Relaxed surfaces of Zr2B3Ag (P-3m1)

Miller indices refer to the conventional cell with roughly a = 3.2 Å, c = 17.6 Å. A slab's termination, or an adsorbate's site, needn't be the most stable one. Unless it was free, the lattice is the bulk crystal's, which may come from another functional.

A (0001) slab (2 Ag, 6 B and 4 Zr atoms), relaxed in r2SCAN:
12
Lattice="3.1703 0 0 -1.5852 2.7456 0 0 0 30.301" pbc="T T F"
Ag 1.585 0.915 7.549
Zr 0 0 9.878
B 1.585 0.915 11.597
B 0 1.83 11.592
Zr 0 0 13.372
B 0 1.83 15.15
B 1.585 0.915 15.151
Zr 0 0 16.929
B 1.585 0.915 18.709
B 0 1.83 18.704
Zr 0 0 20.423
Ag 0 1.83 22.752
